Relaxed structures: P63/mmc Zr(0001) on Pm-3m TmIn3(111)

4 cells of Zr(0001) on 1 of TmIn3(111), with [2-1-10] along [10-1]; the film is strained by −0.5% and −0.5% in the plane and +0.4% along its normal. The learned potential PET-MAD placed the film on the substrate, for up to three pairs of terminations. DFT then relaxed up to 6 Å on each side of the interface, with the rest of the substrate held and the rest of the film rigid, and the same atoms of each slab alone.

The interface (In15Tm5Zr20), relaxed in r2SCAN+rVV10:
40
Lattice="6.4407 0 0 -3.2204 5.5778 0 0 0 38.4" pbc="T T F"
In 1.623 0.941 7.417
In 4.816 0.94 7.419
In 3.223 3.693 7.42
Tm -0.001 3.72 7.632
In 3.218 0.028 10.176
In 1.629 2.777 10.18
In 4.807 2.777 10.179
Tm -3.22 5.576 10.262
In 0 1.859 12.863
Tm 3.22 1.859 12.863
In -1.61 4.648 12.863
In 1.61 4.648 12.863
In 1.644 0.938 15.51
In 4.814 0.94 15.498
Tm 0.012 3.712 15.518
In 3.23 3.685 15.51
Tm -3.211 5.574 18.002
In -1.55 2.815 18.225
In 1.562 2.818 18.236
In 0.009 5.516 18.225
Zr 3.224 1.861 20.671
Zr 0.008 1.821 20.835
Zr -1.654 4.677 20.826
Zr 1.651 4.665 20.835
Zr 3.224 0.026 23.292
Zr 1.641 2.775 23.3
Zr 4.813 2.778 23.293
Zr 0.001 0.003 23.381
Zr -0.003 1.865 25.911
Zr 3.217 1.865 25.911
Zr -1.614 4.654 25.911
Zr 1.607 4.654 25.911
Zr 3.217 0.004 28.523
Zr 6.438 0.004 28.523
Zr 1.607 2.793 28.523
Zr 4.827 2.793 28.523
Zr -0.016 1.864 30.957
Zr 3.205 1.864 30.957
Zr -1.626 4.653 30.957
Zr 1.595 4.653 30.957

The strained slab of P63/mmc Zr(0001) alone (Zr20), relaxed in r2SCAN+rVV10:
20
Lattice="6.4407 0 0 -3.2204 5.5778 0 0 0 24" pbc="T T F"
Zr -1.58 4.641 6.95
Zr 0.037 1.851 6.953
Zr 3.252 1.853 6.951
Zr 1.648 4.638 6.952
Zr 0.024 0 9.365
Zr -1.586 2.788 9.362
Zr 1.635 2.788 9.365
Zr 0.024 5.575 9.36
Zr 0.02 1.859 12
Zr 3.24 1.859 12
Zr -1.59 4.648 12
Zr 1.63 4.648 12
Zr -1.59 2.786 14.612
Zr 1.631 2.786 14.612
Zr -3.2 5.575 14.612
Zr 0.02 5.575 14.612
Zr 0.008 1.858 17.046
Zr 3.228 1.858 17.046
Zr -1.602 4.647 17.046
Zr 1.618 4.647 17.046
